Relaxed crystal structures

CdAs2 (I4122), relaxed in r2SCAN+rVV10:
{"group": "I4_122", "cell": {"a": 7.98, "c": 4.691}, "sites": [["Cd", "4b", 0, 0, 0.5], ["As", "8f", 0.0604, 0.25, 0.125]]}

CdAs (Pbca), relaxed in r2SCAN+rVV10:
{"group": "Pbca", "cell": {"a": 5.995, "b": 7.822, "c": 8.033}, "sites": [["Cd", "8c", 0.4542, 0.1307, 0.8615], ["As", "8c", 0.134, 0.065, 0.0957]]}

CdAs2 (Pna21), relaxed in r2SCAN+rVV10:
{"group": "Pna2_1", "cell": {"a": 10.316, "b": 5.673, "c": 5.546}, "sites": [["Cd", "4a", 0.1514, 0.1091, 0.25], ["As", "4a", 0.1292, 0.434, 0.5907], ["As", "4a", 0.9939, 0.2572, 0.9041]]}

CdAs2 (P41212), relaxed in r2SCAN+rVV10:
{"group": "P4_12_12", "cell": {"a": 5.607, "c": 20.616}, "sites": [["Cd", "8b", 0.8556, 0.3729, 0.0489], ["As", "8b", 0.1843, 0.7103, 0.0605], ["As", "8b", 0.0068, 1.0255, 0.1268]]}

CdAs4 (P41212), relaxed in r2SCAN+rVV10:
{"group": "P4_12_12", "cell": {"a": 5.491, "c": 16.004}, "sites": [["Cd", "4a", 0.6911, 0.6911, 0], ["As", "8b", 0.9843, 0.899, 0.1237], ["As", "8b", 0.3244, 0.0709, 0.0471]]}

CdAs2 (P43212), relaxed in r2SCAN+rVV10:
{"group": "P4_32_12", "cell": {"a": 6.483, "c": 6.698}, "sites": [["Cd", "4a", 0.0683, 0.0683, 0], ["As", "8b", 0.1515, 0.3781, 0.2516]]}

CdAs2 (P21/c), relaxed in r2SCAN+rVV10:
{"group": "P2_1/c", "cell": {"a": 9.916, "b": 7.981, "c": 8.39, "beta": 102.26}, "sites": [["Cd", "4e", 0.0719, 0.7466, 0.3889], ["Cd", "4e", 0.3924, 0.1009, 0.2266], ["As", "4e", 0.3741, 0.4331, 0.2146], ["As", "4e", 0.2477, 0.4918, 0.4285], ["As", "4e", 0.2358, 0.4837, 0.9413], ["As", "4e", 0.0871, 0.2606, 0.4002]]}

CdAs4 (P21/c), relaxed in r2SCAN+rVV10:
{"group": "P2_1/c", "cell": {"a": 5.459, "b": 5.519, "c": 8.09, "beta": 98.32}, "sites": [["Cd", "2a", 0, 0, 0], ["As", "4e", 0.7625, 0.2094, 0.247], ["As", "4e", 0.3876, 0.3795, 0.0946]]}

CdAs2 (Aea2), relaxed in r2SCAN+rVV10:
{"group": "Aea2", "cell": {"a": 20.639, "b": 7.924, "c": 7.932}, "sites": [["Cd", "8b", 0.0487, 0.2421, 0.6143], ["Cd", "8b", 0.2008, 0.8861, 0.7547], ["As", "8b", 0.0605, 0.7367, 0.4469], ["As", "8b", 0.1269, 0.99, 0.0147], ["As", "8b", 0.1893, 0.0526, 0.2617], ["As", "8b", 0.1228, 0.9847, 0.5078]]}
